Relaxed structures from a DFT study of these cases:
- Pt in place of one Rh atom in the top plane of the stepped Rh(211) surface
- Pt in place of one Rh atom 0.7 Å below the stepped Rh(211) surface
- Pt in place of one Rh atom 2.2 Å below the stepped Rh(211) surface
- Pt in place of one Rh atom 4.5 Å below the stepped Rh(211) surface

They can include metastable forms, forms that only their symmetry keeps from distorting, and reference structures, such as a clean host or a free molecule. Many lattices were held, and may come from another functional. Learned potentials proposed many of the starting structures, and made any amorphous part.

A slab (1 Pt and 55 Rh atoms), relaxed in rev-vdW-DF2 with the first 16 atoms held:
56
Lattice="8.5123 0 0 -1.7025 8.3403 0 0 0 23.6" pbc="T T F"
Rh 4.256 1.738 5.5
Rh 5.959 3.823 5.5
Rh -0.851 5.908 5.5
Rh 0.851 7.993 5.5
Rh 6.81 1.39 6.277
Rh 0 3.475 6.277
Rh 1.702 5.56 6.277
Rh 3.405 7.645 6.277
Rh 0.851 1.042 7.054
Rh 2.554 3.128 7.054
Rh 4.256 5.213 7.054
Rh 5.959 7.298 7.054
Rh 3.405 0.695 7.831
Rh 5.107 2.78 7.831
Rh 6.81 4.865 7.831
Rh 0 6.95 7.831
Rh 5.977 0.332 8.577
Rh 7.68 2.418 8.577
Rh 0.869 4.503 8.582
Rh 2.572 6.588 8.582
Rh 1.713 2.077 9.377
Rh 3.416 4.161 9.378
Rh 5.117 6.246 9.377
Rh -1.692 8.332 9.377
Rh 4.265 1.731 10.14
Rh 5.967 3.815 10.14
Rh -0.844 5.901 10.14
Rh 0.86 7.987 10.14
Rh 6.813 1.387 10.906
Rh 0.003 3.471 10.907
Rh 1.705 5.558 10.903
Rh 3.41 7.643 10.907
Rh 0.852 1.041 11.696
Rh 2.553 3.129 11.697
Rh 4.254 5.213 11.697
Rh 5.96 7.297 11.696
Rh 3.396 0.703 12.448
Rh 6.8 4.872 12.448
Rh -0.01 6.959 12.448
Rh 5.097 2.789 12.453
Rh 5.969 0.328 13.204
Rh 7.682 2.426 13.204
Rh 0.864 4.509 13.22
Rh 2.565 6.592 13.219
Rh 1.717 2.077 14.056
Rh 3.415 4.162 14.064
Rh 5.118 6.243 14.056
Rh -1.682 8.324 14.056
Rh 4.237 1.736 14.738
Rh 5.956 3.842 14.738
Rh -0.847 5.904 14.736
Rh 0.856 7.989 14.736
Rh 1.669 5.588 15.45
Pt 6.782 1.413 15.5
Rh -0.027 3.507 15.457
Rh 3.369 7.666 15.457

A slab (1 Pt and 55 Rh atoms), relaxed in rev-vdW-DF2 with the first 16 atoms held:
56
Lattice="8.5123 0 0 -1.7025 8.3403 0 0 0 23.6" pbc="T T F"
Rh 4.256 1.738 5.5
Rh 5.959 3.823 5.5
Rh -0.851 5.908 5.5
Rh 0.851 7.993 5.5
Rh 6.81 1.39 6.277
Rh 0 3.475 6.277
Rh 1.702 5.56 6.277
Rh 3.405 7.645 6.277
Rh 0.851 1.042 7.054
Rh 2.554 3.128 7.054
Rh 4.256 5.213 7.054
Rh 5.959 7.298 7.054
Rh 3.405 0.695 7.831
Rh 5.107 2.78 7.831
Rh 6.81 4.865 7.831
Rh 0 6.95 7.831
Rh 5.977 0.333 8.583
Rh 7.681 2.418 8.581
Rh 0.87 4.503 8.581
Rh 2.572 6.587 8.581
Rh 1.712 2.076 9.379
Rh 3.416 4.162 9.379
Rh 5.118 6.247 9.378
Rh -1.692 8.331 9.377
Rh 4.265 1.73 10.14
Rh 5.967 3.814 10.141
Rh -0.843 5.901 10.142
Rh 0.861 7.986 10.141
Rh 6.815 1.386 10.908
Rh 0.005 3.473 10.908
Rh 1.706 5.556 10.908
Rh 3.41 7.641 10.908
Rh 0.852 1.041 11.698
Rh 2.554 3.128 11.696
Rh 4.257 5.213 11.698
Rh 5.959 7.298 11.699
Rh 3.396 0.698 12.441
Rh 5.103 2.789 12.441
Rh 6.802 4.871 12.45
Rh -0.007 6.957 12.45
Rh 5.98 0.331 13.216
Rh 7.678 2.42 13.221
Rh 0.864 4.508 13.22
Rh 2.57 6.59 13.221
Rh 1.7 2.075 14.06
Rh 3.414 4.175 14.06
Rh 5.121 6.247 14.067
Rh -1.691 8.329 14.067
Rh 5.971 3.827 14.74
Rh -0.849 5.905 14.738
Rh 0.849 7.98 14.74
Pt 4.243 1.748 14.815
Rh 6.801 1.412 15.461
Rh -0.032 3.506 15.458
Rh 1.666 5.585 15.458
Rh 3.381 7.65 15.461

A slab (1 Pt and 55 Rh atoms), relaxed in rev-vdW-DF2 with the first 16 atoms held:
56
Lattice="8.5123 0 0 -1.7025 8.3403 0 0 0 23.6" pbc="T T F"
Rh 4.256 1.738 5.5
Rh 5.959 3.823 5.5
Rh -0.851 5.908 5.5
Rh 0.851 7.993 5.5
Rh 6.81 1.39 6.277
Rh 0 3.475 6.277
Rh 1.702 5.56 6.277
Rh 3.405 7.645 6.277
Rh 0.851 1.042 7.054
Rh 2.554 3.128 7.054
Rh 4.256 5.213 7.054
Rh 5.959 7.298 7.054
Rh 3.405 0.695 7.831
Rh 5.107 2.78 7.831
Rh 6.81 4.865 7.831
Rh 0 6.95 7.831
Rh 5.977 0.333 8.578
Rh 7.679 2.419 8.583
Rh 0.869 4.503 8.579
Rh 2.571 6.588 8.583
Rh 1.714 2.077 9.38
Rh 3.415 4.16 9.38
Rh 5.118 6.245 9.377
Rh -1.691 8.332 9.377
Rh 4.266 1.73 10.143
Rh 5.967 3.817 10.141
Rh -0.843 5.901 10.143
Rh 0.859 7.986 10.141
Rh 6.822 1.394 10.897
Rh 0.005 3.474 10.908
Rh 1.705 5.555 10.908
Rh 3.403 7.632 10.897
Rh 0.852 1.042 11.701
Rh 2.554 3.127 11.701
Rh 4.257 5.212 11.701
Rh 5.973 7.286 11.69
Rh 3.383 0.705 12.452
Rh 5.094 2.8 12.452
Rh 6.802 4.872 12.453
Rh -0.008 6.956 12.453
Pt 5.979 0.331 13.219
Rh 7.686 2.435 13.228
Rh 0.866 4.506 13.225
Rh 2.557 6.579 13.228
Rh 1.718 2.077 14.075
Rh 3.416 4.157 14.074
Rh 5.121 6.23 14.084
Rh -1.675 8.332 14.084
Rh 5.963 3.823 14.743
Rh -0.846 5.904 14.745
Rh 0.852 7.988 14.742
Rh 4.255 1.738 14.757
Rh 6.793 1.43 15.483
Rh -0.027 3.5 15.466
Rh 1.672 5.583 15.466
Rh 3.362 7.654 15.482

A slab (1 Pt and 55 Rh atoms), relaxed in rev-vdW-DF2 with the first 16 atoms held:
56
Lattice="8.5123 0 0 -1.7025 8.3403 0 0 0 23.6" pbc="T T F"
Rh 4.256 1.738 5.5
Rh 5.959 3.823 5.5
Rh -0.851 5.908 5.5
Rh 0.851 7.993 5.5
Rh 6.81 1.39 6.277
Rh 0 3.475 6.277
Rh 1.702 5.56 6.277
Rh 3.405 7.645 6.277
Rh 0.851 1.042 7.054
Rh 2.554 3.128 7.054
Rh 4.256 5.213 7.054
Rh 5.959 7.298 7.054
Rh 3.405 0.695 7.831
Rh 5.107 2.78 7.831
Rh 6.81 4.865 7.831
Rh 0 6.95 7.831
Rh 5.972 0.325 8.568
Rh 7.686 2.424 8.568
Rh 0.872 4.504 8.58
Rh 2.571 6.585 8.58
Rh 1.715 2.076 9.381
Rh 3.416 4.162 9.379
Rh 5.119 6.244 9.381
Rh -1.68 8.322 9.372
Rh 4.25 1.731 10.14
Rh 5.963 3.83 10.14
Rh -0.84 5.9 10.143
Rh 0.861 7.984 10.143
Pt 6.817 1.385 10.912
Rh 0.018 3.486 10.911
Rh 1.708 5.556 10.911
Rh 3.398 7.625 10.911
Rh 0.869 1.04 11.711
Rh 2.555 3.127 11.705
Rh 4.257 5.211 11.705
Rh 5.965 7.281 11.711
Rh 3.397 0.7 12.456
Rh 5.089 2.795 12.468
Rh 6.803 4.872 12.456
Rh -0.005 6.955 12.456
Rh 5.969 0.327 13.241
Rh 7.683 2.427 13.241
Rh 0.87 4.506 13.228
Rh 2.568 6.586 13.228
Rh 1.72 2.072 14.073
Rh 3.419 4.158 14.068
Rh 5.124 6.241 14.073
Rh -1.685 8.326 14.073
Rh 4.26 1.732 14.75
Rh 5.964 3.82 14.75
Rh -0.844 5.903 14.745
Rh 0.858 7.986 14.745
Rh 6.779 1.415 15.463
Rh -0.03 3.5 15.461
Rh 1.673 5.584 15.464
Rh 3.374 7.67 15.461
